Relaxed structures: IrOs on amorphous HfSiO4

The learned potential PET-MAD made the oxide and the electrode by melting and quenching. DFT then relaxed the atoms toward forces of 0.1 eV/Å.

A periodic stack of oxide and electrode (Hf19Ir43O76Os43Si19), relaxed in r2SCAN:
200
Lattice="10.5 0 0 0 10.5 0 0 0 27.6893" pbc="T T T"
O 0.895 0.364 0.045
Si 10.092 1.34 0.301
O 6.601 2.103 0.334
O 2.342 8.711 0.292
O 7.402 6.986 0.516
Hf 9.424 7.957 0.533
O 5.389 8.952 0.704
O 10.05 6.199 1.039
Hf 5.495 0.659 1.105
O 7.886 9.225 1.345
O 8.257 4.34 1.44
O 5.672 4.539 1.352
O 3.781 6.369 1.352
Si 6.657 8.164 1.367
O 3.411 0.605 1.461
O 3.009 3.807 1.743
O 9.634 1.271 1.817
Si 4.17 4.938 1.944
Hf 1.749 9.747 1.881
O 10.332 9.071 1.969
Si 9.338 5.324 2.197
Hf 6.886 3.079 2.346
O 5.041 2.193 2.454
O 6.996 0.843 2.559
Hf 3.136 2.124 2.779
O 6.269 7.638 2.829
O 2.793 8.558 3.003
O 8.593 6.438 3.125
Hf 8.712 10.383 3.05
O 10.379 4.615 3.21
O 1.558 0.64 3.448
O 4.307 5.003 3.554
Si 7.5 7.359 3.902
O 6.914 3.927 4.142
O 8.154 8.79 4.18
Si 2.577 8.054 4.522
O 1.175 7.247 4.568
O 9.057 0.982 4.668
O 3.408 1.608 4.731
Hf 0.517 5.437 4.91
Si 2.249 0.517 4.97
Si 3.805 5.428 5.036
O 6.866 6.473 5.078
O 3.719 7.059 5.104
O 2.352 4.783 5.336
Si 6.572 4.907 5.415
O 2.579 9.475 5.359
O 5.026 4.848 5.943
O 1.184 0.961 6.132
O 9.608 6.095 6.119
Hf 9.796 1.626 6.308
O 9.965 3.634 6.265
O 7.486 4.508 6.702
Si 9.069 4.849 7
Os 1.341 10.399 8.044
Os 6.542 10.379 8.075
Ir 9.086 0.414 8.5
O 9.375 4.978 8.541
Os 3.915 0.337 8.623
Ir 5.167 8.419 8.996
Os 10.443 8.454 9.092
Ir 5.867 4.462 9.205
Ir 7.124 2.038 9.429
Ir 1.978 1.989 9.485
Ir 2.512 8.74 9.549
Os 7.737 8.726 9.568
Os 3.815 6.314 9.986
Ir 8.992 6.403 9.962
Ir 4.522 2.381 10.066
Ir 9.707 2.418 10.125
Os 5.798 0.018 10.444
Os 0.448 0.103 10.361
Os 1.184 6.615 10.601
Os 6.354 6.665 10.566
Ir 2.399 4.224 10.859
Os 7.647 4.297 11.014
Os 3.152 0.308 11.116
Os 8.367 0.343 11.162
Ir 4.399 8.417 11.504
Os 9.557 8.466 11.47
Ir 4.957 4.569 11.622
Ir 10.253 4.588 11.573
Ir 1.106 2.118 12.013
Os 6.313 2.145 12.004
Ir 1.715 8.784 12.171
Os 6.994 8.797 12.205
Os 3.033 6.359 12.534
Os 8.255 6.405 12.466
Os 3.659 2.479 12.674
Ir 8.838 2.559 12.69
Os 4.882 0.116 13.087
Ir 10.207 0.085 13.091
Ir 0.394 6.681 13.171
Ir 5.632 6.718 13.225
Ir 1.676 4.265 13.54
Os 6.859 4.315 13.531
Os 2.273 0.417 13.739
Ir 7.495 0.433 13.703
Ir 3.583 8.491 14.107
Ir 8.795 8.53 14.118
Os 4.225 4.666 14.244
Ir 9.435 4.701 14.245
Os 0.304 2.203 14.602
Ir 5.484 2.243 14.556
Ir 0.937 8.836 14.759
Os 6.139 8.882 14.771
Os 2.279 6.396 15.127
Ir 7.403 6.465 15.173
Ir 2.883 2.547 15.262
Ir 8.069 2.628 15.285
Os 4.084 0.138 15.649
Ir 9.396 0.186 15.627
Ir 10.095 6.769 15.787
Os 4.81 6.83 15.883
Ir 0.853 4.36 16.144
Os 6.144 4.373 16.228
Os 1.443 0.464 16.327
Ir 6.654 0.521 16.383
Os 2.811 8.545 16.71
Ir 7.945 8.671 16.737
Os 8.66 4.723 16.879
Os 3.421 4.764 16.867
Os 10.025 2.28 17.074
Ir 4.675 2.297 17.217
Ir 0.096 8.904 17.47
Ir 5.235 9.023 17.462
Os 6.727 6.428 17.7
Ir 1.36 6.547 17.76
Os 7.277 2.602 17.88
Os 2.013 2.651 17.871
Ir 3.252 0.254 18.23
Ir 8.605 0.268 18.179
Os 3.989 6.768 18.326
Os 9.29 6.863 18.274
Ir 5.221 4.436 18.673
Os 0.612 0.71 18.811
Ir 0.089 4.287 18.768
Os 5.826 0.702 18.878
Os 2.695 4.73 19.34
O 7.655 7.029 19.478
Os 3.774 2.378 19.638
Ir 9.279 2.422 19.608
Si 7.192 7.504 20.974
O 5.731 6.912 21.28
O 7.33 9.086 21.264
O 2.776 5.391 21.414
O 5.317 0.318 21.496
O 6.15 3.677 21.642
Hf 4.866 5.183 21.559
O 8.266 6.729 21.921
O 0.257 6.05 22.034
Hf 9.834 2.527 22.119
O 10.232 8.613 22.073
O 7.848 1.451 22.204
O 2.801 9.807 22.224
Si 3.97 0.407 22.388
Si 1.547 5.187 22.437
O 1.1 3.618 22.523
Si 9.685 7.15 22.481
O 3.34 1.862 22.643
Si 7.104 2.918 22.685
O 0.545 1.063 22.831
Hf 6.85 10.231 22.783
O 8.491 3.724 22.948
Hf 1.022 9.66 23.078
O 4.73 5.311 23.521
O 4.844 10.427 23.841
O 1.981 5.614 23.924
O 7.213 8.484 23.898
O 6.256 2.482 23.984
Hf 1.911 2.367 24.079
O 9.556 7.187 24.159
O 1.608 8.392 24.527
O 7.738 0.49 24.782
O 0.06 2.683 24.925
Si 8.088 7.621 24.917
O 10.39 10.181 25.036
O 2.626 0.592 25.097
Si 4.182 0.002 25.344
O 2.999 3.412 25.262
Hf 4.104 5.029 25.306
Hf 0.962 6.554 25.395
O 7.685 6.275 25.655
Si 8.903 10.297 25.656
Hf 6.724 2.18 25.898
O 3.768 9.093 25.988
Si 9.916 3.548 26.131
O 10.396 5.071 26.061
O 8.441 8.757 26.131
O 8.253 3.544 26.224
O 5.662 3.9 26.156
O 2.737 6.364 26.297
Hf 1.596 9.539 26.259
O 5.147 0.792 26.384
O 5.266 6.295 26.634
O 0.286 7.993 26.745
O 8.915 0.709 27.004
Hf 6.916 5.192 27.159
O 10.413 2.844 27.522
Hf 3.941 7.53 27.5

A periodic stack of oxide and electrode (Hf19Ir43O76Os43Si19), relaxed in r2SCAN:
200
Lattice="10.5 0 0 0 10.5 0 0 0 27.4207" pbc="T T T"
Hf 8.997 4.763 0.132
O 1.67 10.392 0.376
O 7.841 0.948 0.488
O 0.395 4.291 0.508
O 0.856 7.574 0.479
O 4.275 0.865 0.606
O 2.819 5.286 0.573
O 6.634 8.847 1.078
Hf 4.824 9.449 1.055
O 2.505 2.645 1.174
Si 1.831 4.181 1.196
Hf 0.278 9.372 1.265
O 8.725 3.111 1.673
Hf 7.689 7.321 1.67
Si 8.607 1.513 1.779
O 9.999 0.729 2.052
O 8.609 5.461 2.098
O 5.032 3.866 2.179
O 6.025 6.389 2.324
Hf 4.18 2.17 2.403
O 3.7 8.716 2.507
O 9.105 8.459 2.707
O 5.491 0.606 2.775
O 1.726 4.473 2.791
Si 5.503 5.113 3.151
O 1.428 9.925 3.153
O 7.911 1.428 3.28
Hf 8.603 4.071 3.56
Si 2.72 9.031 3.697
Si 6.64 0.533 3.917
O 0.057 2.846 4.042
O 6.75 4.459 3.977
Hf 0.193 0.778 4.112
O 7.098 9.491 4.073
Si 0.946 4.261 4.169
O 4.293 5.507 4.181
O 10.16 5.26 4.339
Si 8.569 8.798 4.259
O 3.896 2.27 4.353
O 2.055 7.76 4.449
O 3.493 9.897 4.836
O 9.522 9.946 4.88
O 8.409 7.428 5.063
O 6.317 1.27 5.298
O 2.049 4.46 5.318
O 1.434 0.845 5.583
Si 3.53 5.144 5.57
O 8.536 4.029 5.909
Hf 4.811 2.223 6.147
Si 1.93 7.53 6.063
Si 2.638 10.432 6.112
Hf 9.235 6.025 6.242
O 4.443 4.147 6.434
O 3.185 6.532 6.422
O 0.503 6.942 6.407
O 2.026 9.048 6.778
O 3.634 0.823 7.01
Os 8.579 3.099 7.643
Ir 0.332 2.55 8.585
Ir 10.114 4.98 8.632
Ir 7.817 6.519 8.6
Os 0.822 9.763 8.722
Ir 2.57 1.323 8.921
Os 9.068 0.696 8.999
Ir 6.695 2.061 9.108
Os 3.521 6.699 9.174
Ir 0.887 7.103 9.181
Os 5.775 7.935 9.181
Os 9.158 8.597 9.264
Os 4.321 3.597 9.503
Ir 1.995 4.643 9.57
Os 7.997 4.177 9.812
Ir 3.333 9.272 9.869
Ir 6.675 10.075 9.918
Os 5.806 5.519 10.01
Os 4.664 1.15 10.348
Os 0.502 1.045 10.683
Os 9.265 6.288 10.724
Os 10.475 3.642 11.014
Os 0.726 8.883 11.036
Os 2.571 2.598 11.188
Ir 8.493 2.044 11.259
Os 6.095 3.161 11.411
Os 2.11 6.73 11.372
Os 4.534 7.345 11.354
Os 8.85 9.983 11.42
Os 7.235 7.924 11.458
Ir 2.498 0.081 12.043
Ir 4.062 4.745 11.979
Os 5.032 9.698 11.997
Ir 7.024 5.447 12.433
Os 1.496 4.613 12.687
Ir 6.76 0.969 12.793
Os 9.532 7.782 12.771
Os 4.348 1.714 12.972
Ir 9.563 5.209 13.146
Os 1.032 1.876 13.229
Ir 9.229 0.939 13.591
Ir 3.167 8.493 13.553
Os 0.688 9.545 13.627
Ir 7.906 3.243 13.716
Ir 5.8 7.495 13.69
Os 7.707 9.231 13.694
Ir 1.097 6.826 14.034
Ir 5.505 4.044 14.063
Os 2.982 3.405 14.285
Ir 3.706 5.919 14.334
Ir 5.186 10.091 14.527
Os 2.718 0.546 14.718
Ir 8.255 6.728 14.812
Ir 0.669 4.468 15.154
Ir 7.324 1.012 15.424
Os 0.401 0.753 15.6
Os 9.4 9.064 15.691
Os 4.765 1.829 15.771
Os 6.044 6.003 15.813
Ir 9.351 2.838 15.928
Ir 1.613 8.8 15.907
Ir 4.232 7.876 16.047
Ir 6.798 8.597 16.111
Os 6.86 3.51 16.218
Os 4.213 4.262 16.385
Os 10.247 6.809 16.446
Ir 2.243 6.204 16.523
Ir 2.069 2.589 16.568
Ir 4.541 10.2 17.221
Os 8.239 5.489 17.28
Ir 8.423 0.045 17.623
Ir 2.07 0.188 17.707
Os 6.338 1.543 17.775
Ir 0.213 4.071 17.799
Os 10.359 1.519 17.939
Os 8.344 7.944 18.009
Os 4.743 6.239 18.107
Ir 2.836 8.173 18.235
Ir 0.251 8.883 18.231
Ir 3.908 2.049 18.267
Ir 8.275 3.208 18.349
Ir 2.807 4.48 18.503
Os 5.84 8.398 18.452
Ir 5.692 3.864 18.691
Ir 0.895 6.353 18.691
Os 6.932 6.225 19.239
O 0.116 9.142 20.445
O 10.075 1.382 20.603
O 9.355 3.917 21.191
O 7.176 5.532 21.173
O 9.565 6.619 21.193
Si 10.069 10.415 21.281
O 3.992 3.138 21.393
Hf 5.223 4.659 21.639
Si 10.229 2.642 21.671
O 1.313 2.966 21.693
Si 8.723 5.341 21.691
O 8.624 9.834 21.836
Si 2.788 2.603 22.294
O 3.944 5.971 22.338
Hf 10.466 8.011 22.316
O 2.896 1.007 22.559
O 1.958 8.308 22.556
O 0.452 10.218 22.667
O 9.614 1.969 23.019
O 8.772 5.321 23.328
O 0.709 6.248 23.307
O 6.001 4.262 23.406
Hf 2.748 6.813 23.609
Hf 7.851 9.786 23.636
O 6.175 0.418 23.672
O 2.915 3.423 23.688
Hf 2.329 10.075 23.709
O 6.653 8.217 23.773
O 9.433 8.374 24.129
O 3.924 8.513 24.126
O 0.303 3.824 24.215
Si 10.182 5.271 24.152
Si 5.406 8.193 24.799
Hf 10.383 2.005 24.857
Si 5.482 0.512 25.117
O 1.277 0.551 25.123
O 8.616 0.52 25.169
O 3.866 0.687 25.205
Si 2.826 3.876 25.222
O 2.568 5.503 25.246
Hf 5.843 4.741 25.297
O 5.256 6.67 25.358
O 1.507 7.89 25.357
O 9.934 5.761 25.674
O 5.743 9.498 25.803
O 4.286 3.681 25.904
O 6.359 1.632 25.951
O 1.782 2.896 26.003
Hf 10.039 7.836 26.052
O 9.066 2.636 26.316
Si 7.929 1.437 26.356
O 7.265 4.501 26.56
Hf 2.655 1.239 26.862
Hf 2.496 6.941 26.951
O 9.596 9.393 27.163
O 3.859 8.243 27.258
O 8.598 6.853 27.387

A periodic stack of oxide and electrode (Hf19Ir43O76Os43Si19), relaxed in r2SCAN:
200
Lattice="10.5 0 0 0 10.5 0 0 0 27.1484" pbc="T T T"
O 6.009 9.616 0.001
O 6.375 2.77 0.322
O 10.276 1.966 0.361
Hf 1.597 2.662 0.363
O 3.94 5.587 0.381
Hf 0.246 6.16 0.514
O 1.704 7.511 0.669
Si 2.517 8.906 0.742
O 8.54 9.672 0.849
O 6.039 7.17 1.177
Si 5.553 8.71 1.283
O 9.372 7.057 1.445
O 3.954 8.71 1.508
O 1.65 10.043 1.528
O 8.217 2.565 1.85
O 0.684 4.622 1.869
Hf 4.96 5.739 1.976
O 2.494 2.412 2.091
Si 6.656 3.152 2.136
O 4.965 3.545 2.234
O 6.989 4.812 2.358
Hf 8.592 8.539 2.548
O 6.434 9.239 2.53
O 4.698 1.022 2.724
Si 3.889 2.392 2.825
Si 0.972 10.14 3.025
O 0.197 1.059 3.225
O 10.373 8.987 3.229
O 3.736 6.282 3.384
Si 0.415 4.824 3.451
Hf 8.951 1.736 3.716
O 6.75 2.396 3.671
O 9.303 4.693 3.726
Si 7.828 5.434 3.732
O 7.855 7.012 3.696
O 8.079 0.026 3.877
O 1.115 6.207 3.942
Hf 5.97 0.147 3.979
O 2.185 10.034 4.085
O 3.675 2.897 4.362
O 1.073 3.629 4.367
Si 2.622 6.427 4.563
O 4.713 9.3 4.619
O 6.939 4.819 4.93
Si 2.475 3.617 5.187
Si 3.196 9.349 5.152
O 2.703 7.805 5.378
O 8.712 2.365 5.648
O 2.866 5.143 5.554
O 5.715 1.176 5.762
Hf 6.743 3.041 5.797
O 2.466 2.705 6.543
O 3.204 10.302 6.467
Hf 4.166 1.398 7.167
O 5.316 3.189 7.235
Os 8.973 2.869 7.687
Ir 7.868 5.347 7.994
Os 1.611 3.545 8.153
Ir 10.364 5.213 8.369
Ir 4.971 9.325 8.683
Os 6.669 2.951 8.751
Os 6.364 7.212 8.807
Os 8.964 7.513 9.046
Ir 1.07 7.476 9.204
Os 0.296 2.072 9.547
Ir 3.715 7.154 9.478
Os 7.389 9.458 9.571
Ir 3.017 1.759 9.707
Ir 3.268 4.484 9.668
Os 10.303 9.78 9.684
Os 5.561 1.036 9.79
Os 8.411 1.276 9.781
Ir 2.565 9.559 9.756
Ir 6.08 5.01 9.919
Ir 8.851 3.864 10.041
Ir 10.057 6.059 10.81
Ir 5.813 8.137 11.1
Os 2.018 6.081 11.191
Ir 1.29 0.642 11.502
Os 4.528 3.135 11.458
Ir 1.672 3.331 11.487
Os 6.992 2.578 11.624
Ir 8.331 7.946 11.589
Ir 3.967 0.319 11.714
Ir 4.543 5.844 11.76
Os 3.416 8.259 11.818
Ir 0.732 8.412 11.76
Os 6.809 0.037 11.907
Os 9.738 2.383 11.957
Os 9.392 10.29 12.046
Ir 7.905 5.38 12.06
Os 6.274 6.872 13.345
Ir 2.828 1.886 13.449
Os 3.092 4.458 13.359
Ir 5.877 4.288 13.452
Ir 10.192 6.367 13.459
Os 5.463 1.49 13.691
Os 2.367 6.851 13.656
Ir 5.056 9.343 13.661
Ir 2.326 9.639 13.664
Ir 8.116 1.382 13.77
Ir 0.623 3.671 13.934
Os 8.523 4.001 13.992
Ir 7.705 9.219 13.986
Ir 0.271 0.992 14.054
Os 10.323 8.972 14.171
Os 4.54 5.882 15.163
Ir 4.215 3.185 15.322
Os 3.767 0.433 15.52
Ir 6.845 2.812 15.595
Ir 7.171 5.568 15.619
Ir 8.878 7.535 15.642
Os 6.096 7.967 15.634
Os 3.429 8.278 15.649
Os 1.009 7.311 15.747
Ir 2.134 4.949 15.785
Os 1.859 2.23 15.938
Ir 9.581 2.473 15.866
Os 9.877 5.146 15.888
Os 6.334 0.043 15.986
Os 9.061 10.329 15.997
Ir 1.22 10.076 16.11
Ir 5.537 4.408 17.324
Ir 5.092 1.902 17.531
Ir 3.656 6.427 17.561
Os 7.503 8.714 17.635
Os 10.144 8.475 17.743
Os 4.86 8.954 17.703
Os 3.101 3.669 17.766
Ir 2.793 0.645 17.942
Os 7.787 2.213 17.888
Os 8.819 6.29 17.895
Os 2.259 8.536 17.917
Ir 0.331 1.513 17.953
Os 9.818 3.863 18.094
Ir 1.025 6.117 18.105
Ir 6.176 6.687 18.164
Ir 8.97 0.008 18.621
Os 6.44 0.181 18.722
Os 7.591 4.488 18.945
Os 1.519 3.204 19.354
O 0.991 8.356 20.427
Si 0.966 6.617 20.491
O 1.248 4.744 20.617
O 6.421 10.019 20.847
O 3.65 0.266 21.003
O 9.106 9.596 20.967
O 9.967 6.464 21.112
O 2.283 2.538 21.334
O 0.964 0.211 21.485
O 6.491 4.732 21.484
Hf 8.31 5.53 21.537
Si 0.168 9.29 21.477
O 4.6 8.36 21.645
Si 7.678 9.113 21.559
Si 4.902 9.925 21.611
Si 2.365 0.962 21.717
O 7.45 7.526 21.775
O 1.948 6.635 22.019
O 3.836 5.016 22.317
Hf 1.94 4.431 22.443
O 9.122 3.888 22.453
O 10.495 8.621 22.94
Hf 3.944 7.101 23.024
O 5.136 0.094 23.073
O 8.708 1.191 23.085
Hf 5.531 4.275 23.073
O 7.46 9.513 23.129
O 6.404 2.534 23.276
Si 9.405 2.578 23.335
O 2.613 0.902 23.393
O 0.561 2.503 23.426
O 0.572 5.306 23.669
O 2.646 8.67 23.715
O 8.193 6.057 23.849
O 5.629 6.177 23.755
Hf 6.9 0.857 23.997
Hf 1.073 7.33 23.988
Hf 6.996 7.715 24.052
O 2.784 3.413 24.162
Si 1.877 2.072 24.313
O 5.102 8.432 24.494
O 2.845 6.3 24.627
Hf 3.83 9.933 24.772
O 8.993 3.058 24.875
Hf 9.51 5.101 24.905
O 5.254 3.936 25.318
O 5.178 1.202 25.449
O 10.469 6.785 25.64
O 7.798 8.575 25.62
O 1.715 1.52 25.769
Hf 3.345 4.807 25.866
O 7.809 0.743 25.951
Si 5.146 2.6 26.301
O 2.92 9.467 26.42
O 1.473 4.428 26.52
Si 7.606 9.761 26.718
O 9.156 4.632 26.848
Hf 8.623 2.632 26.942
O 3.673 2.874 26.897

A periodic stack of oxide and electrode (Hf19Ir43O76Os43Si19), relaxed in r2SCAN:
200
Lattice="10.5 0 0 0 10.5 0 0 0 26.9227" pbc="T T T"
O 3.213 3.255 0.017
O 8.614 1.929 0.111
Si 10.175 1.635 0.346
O 9.032 6.394 0.435
O 10.349 0.018 0.548
O 2.951 10.103 0.525
O 5.994 2.425 0.62
Hf 4.254 1.511 0.661
O 1.145 4.844 0.911
Si 7.509 2.595 1.087
Hf 0.261 6.58 1.189
O 7.888 4.123 1.293
O 6.47 7.327 1.271
O 9.154 8.565 1.643
O 0.167 2.291 1.763
O 1.164 8.597 1.814
Si 2.714 9.278 1.92
Si 10.318 9.627 1.911
O 3.374 5.275 1.978
O 5.377 0.275 2.056
O 3.837 8.167 2.105
O 3.127 1.951 2.205
Hf 1.984 3.462 2.215
Hf 7.853 5.872 2.163
O 7.706 1.677 2.515
O 9.775 5.963 2.933
Si 6.343 0.93 3.165
O 2.599 10.222 3.202
Hf 5.401 8.184 3.341
O 10.221 10.439 3.259
O 6.965 4.841 3.635
Si 3.388 5.601 3.589
O 7.4 7.446 3.724
Hf 9.845 1.937 3.846
O 0.771 3.449 3.856
O 1.929 6.318 3.911
O 4.653 6.482 4.028
O 6.868 10.074 3.985
O 3.161 4.046 4.063
O 5.79 1.93 4.274
O 4.509 9.264 4.701
Si 3.175 10.175 4.73
O 8.815 3.369 4.762
Hf 0.255 5.835 4.801
Si 7.597 4.393 5.026
O 9.87 7.866 5.048
Si 8.278 7.444 5.087
O 3.455 1.185 5.324
O 0.672 1.344 5.278
O 8.83 0.426 5.393
Hf 2.071 2.88 5.532
O 8.409 5.85 5.549
O 2.006 9.423 5.55
Si 7.409 10.195 5.548
Hf 0.135 9.879 5.829
O 7.586 8.613 6.024
O 6.586 3.791 6.126
O 0.863 4.463 6.106
Hf 5.264 2.286 6.182
O 3.704 3.524 6.542
O 6.412 0.479 6.558
Os 1.107 5.747 7.594
Ir 2.106 1.181 8.001
Ir 3.532 6.367 8.185
Ir 0.045 9.955 8.431
Ir 2.86 3.833 8.495
Os 1.795 8.073 8.551
Os 3.649 9.871 8.575
Os 6.096 10.443 8.624
Os 5.669 7.848 8.702
Os 8.164 8.664 8.677
Ir 7.564 6.019 8.878
Os 9.988 6.999 8.933
Os 9.646 4.481 8.978
Ir 5.319 4.716 9.013
Ir 4.759 2.093 9.198
Os 7.363 3.252 9.162
Os 0.126 2.09 9.275
Ir 8.838 0.581 10.076
Os 2.43 1.96 10.399
Os 3.71 7.957 10.352
Os 3.378 5.36 10.581
Ir 1.061 4.182 10.741
Os 6.873 9.134 10.727
Os 1.767 9.759 10.733
Os 1.275 6.939 10.758
Os 6.612 1.328 10.859
Ir 4.539 10.395 10.853
Os 6.147 6.583 10.954
Os 9.57 8.714 10.993
Ir 9.036 3.162 11.134
Os 9.128 6.06 11.112
Os 5.846 3.721 11.318
Ir 0.305 1.424 11.795
Os 3.31 3.397 12.313
Ir 2.822 0.761 12.652
Os 7.815 7.692 12.734
Os 5.191 8.434 12.707
Ir 8.007 10.336 12.735
Os 4.727 5.627 12.812
Os 2.512 8.127 12.767
Ir 2.105 5.559 12.919
Ir 7.333 5.07 12.955
Os 7.587 2.418 13.054
Ir 10.145 4.653 13.057
Ir 10.434 7.241 13.099
Ir 0.574 9.782 13.117
Os 5.53 0.739 13.329
Ir 1.286 2.639 13.907
Ir 5.338 3.328 13.908
Ir 9.598 1.058 14.379
Ir 6.164 6.843 14.733
Os 9.169 9.003 14.658
Ir 3.684 9.552 14.662
Ir 3.472 6.781 14.842
Os 6.553 9.451 14.796
Ir 3.617 1.699 14.919
Ir 9.255 3.464 15.047
Ir 8.853 6.243 15.026
Os 3.112 4.245 15.202
Ir 0.96 5.857 15.301
Ir 1.331 8.457 15.291
Os 7.142 1.558 15.404
Os 1.377 0.589 15.604
Ir 6.971 4.465 15.577
Ir 0.949 3.367 16.407
Os 5.135 0.273 16.633
Ir 5.165 2.879 16.614
Os 4.859 8.214 16.664
Os 8.984 0.176 16.755
Ir 4.903 5.624 16.906
Ir 9.45 8.025 16.96
Os 7.299 6.589 17.098
Os 2.706 9.657 17.176
Os 9.384 5.006 17.256
Ir 2.617 7.055 17.299
Ir 7.118 9.102 17.321
Ir 2.832 1.791 17.48
Ir 9.32 2.527 17.848
Os 2.784 4.476 17.832
Ir 7.01 1.343 18.01
Ir 0.603 0.529 18.103
Ir 7.163 4.08 18.117
Os 0.799 8.484 18.343
Ir 0.783 5.745 18.507
Os 4.745 3.699 18.879
Os 1.088 2.97 19.033
O 9.877 7.915 20.017
O 6.198 0.941 20.541
O 7.815 9.385 20.526
Si 0.547 6.817 20.597
O 4.48 2.944 20.69
O 1.334 3.051 21.039
Si 9.276 9.024 21.076
O 10.335 10.225 21.195
Si 6.601 10.066 21.338
O 5.336 9.048 21.41
Si 5.754 2.215 21.458
O 10.359 5.637 21.491
O 1.471 7.802 21.509
O 6.962 3.208 21.786
O 2.541 0.328 22.022
Hf 2.929 2.222 22.087
O 2.782 4.657 22.536
O 9.383 8.291 22.522
Hf 1.152 9.576 22.541
Hf 0.681 4.387 22.736
O 4.16 6.976 22.659
O 4.917 1.769 22.796
Si 5.257 8.166 22.776
O 7.074 10.478 22.824
O 6.701 7.535 23.047
Si 3.875 5.532 23.334
O 10.025 2.957 23.599
Hf 7.004 3.9 23.627
O 5.215 4.746 23.694
O 1.943 2.579 23.79
O 8.407 5.232 23.801
Hf 8.429 7.17 23.9
O 0.497 0.342 23.997
O 4.822 9.232 23.964
O 0.624 6.002 24.082
Si 0.529 1.905 24.346
O 2.03 8.42 24.379
Hf 6.224 0.544 24.545
O 6.973 2.33 24.737
O 3.101 5.927 24.788
Si 1.688 6.883 24.868
O 9.442 8.19 25.316
Hf 3.534 9.353 25.544
O 4.424 0.657 25.643
O 7.001 7.178 25.705
O 7.17 10.005 25.937
O 0.507 2.091 25.974
O 4.542 7.97 26.396
O 1.656 6.924 26.497
Si 5.755 6.946 26.727
Hf 8.212 8.521 26.717
O 5.139 5.48 26.754
Hf 3.178 5.163 26.88
